Relaxed structures from a DFT study of the bcc W(110) / 4 atomic planes of bcc Ta(110) / bcc W(110) junction

They can include metastable forms and reference structures, such as a clean host or a free molecule. Learned potentials proposed many of the starting structures, and made any amorphous part.

The stack (Ta16W40), relaxed in r2SCAN under constraints:
56
Lattice="5.5673 0 0 -1.8558 5.2489 0 0 0 43" pbc="T T F"
W 0.928 1.312 6.5
W 3.712 1.312 6.5
W 0 3.937 6.5
W 2.784 3.937 6.5
W 0 0 8.715
W 2.784 0 8.715
W -0.928 2.624 8.715
W 1.856 2.624 8.715
W 0.928 1.312 10.934
W 3.711 1.312 10.934
W 0 3.937 10.934
W 2.783 3.937 10.934
W 0 0 13.141
W 2.784 0 13.141
W -0.928 2.625 13.141
W 1.856 2.625 13.141
W 0.928 1.312 15.339
W 3.712 1.312 15.339
W 0 3.937 15.339
W 2.784 3.937 15.339
Ta 0 0 17.618
Ta 2.784 0 17.618
Ta -0.928 2.624 17.618
Ta 1.856 2.624 17.618
Ta 0.928 1.312 20.025
Ta 3.711 1.312 20.025
Ta 0 3.937 20.025
Ta 2.784 3.937 20.025
Ta 0 0 22.437
Ta 2.784 0 22.437
Ta -0.928 2.624 22.437
Ta 1.856 2.624 22.437
Ta 0.928 1.312 24.845
Ta 3.711 1.312 24.845
Ta 0 3.937 24.845
Ta 2.784 3.937 24.845
W 0 0 27.124
W 2.784 0 27.124
W -0.928 2.624 27.124
W 1.856 2.624 27.124
W 0.928 1.312 29.321
W 3.712 1.312 29.321
W 0 3.937 29.321
W 2.784 3.937 29.321
W 0 0 31.529
W 2.784 0 31.529
W -0.928 2.624 31.529
W 1.856 2.624 31.529
W 0.928 1.312 33.748
W 3.712 1.312 33.748
W 0 3.937 33.748
W 2.784 3.937 33.748
W 0 0 35.963
W 2.784 0 35.963
W -0.928 2.624 35.963
W 1.856 2.624 35.963

One of the parted halves (Ta16W20), relaxed in r2SCAN with the first 8 atoms held:
36
Lattice="5.5673 0 0 -1.8558 5.2489 0 0 0 43" pbc="T T F"
W 0.928 1.312 6.5
W 3.712 1.312 6.5
W 0 3.937 6.5
W 2.784 3.937 6.5
W 0 0 8.715
W 2.784 0 8.715
W -0.928 2.624 8.715
W 1.856 2.624 8.715
W 0.928 1.312 10.934
W 3.712 1.312 10.934
W 0 3.937 10.934
W 2.784 3.936 10.934
W 0 0 13.14
W 2.784 0 13.14
W -0.928 2.624 13.14
W 1.856 2.624 13.14
W 0.928 1.312 15.338
W 3.711 1.312 15.338
W 0 3.937 15.338
W 2.784 3.937 15.338
Ta 0 0 17.62
Ta 2.783 0 17.62
Ta -0.928 2.625 17.62
Ta 1.856 2.625 17.62
Ta 0.928 1.313 20.032
Ta 3.711 1.314 20.033
Ta 0 3.937 20.033
Ta 2.783 3.938 20.033
Ta -0.001 0.001 22.425
Ta 2.783 0.001 22.425
Ta -0.929 2.626 22.425
Ta 1.855 2.626 22.425
Ta 0.927 1.314 24.755
Ta 3.71 1.315 24.755
Ta -0.002 3.938 24.755
Ta 2.782 3.939 24.755

One of the parted halves (W20), relaxed in r2SCAN with the first 8 atoms held:
20
Lattice="5.5673 0 0 -1.8558 5.2489 0 0 0 43" pbc="T T F"
W 0.928 1.312 33.748
W 3.712 1.312 33.748
W 0 3.937 33.748
W 2.784 3.937 33.748
W 0 0 35.963
W 2.784 0 35.963
W -0.928 2.624 35.963
W 1.856 2.624 35.963
W 0 0.001 27.187
W 2.784 0.001 27.187
W -0.928 2.626 27.186
W 1.856 2.626 27.186
W 0.928 1.313 29.309
W 3.712 1.313 29.309
W 0 3.938 29.309
W 2.784 3.937 29.309
W 0 0.001 31.533
W 2.783 0 31.532
W -0.928 2.625 31.532
W 1.856 2.625 31.533
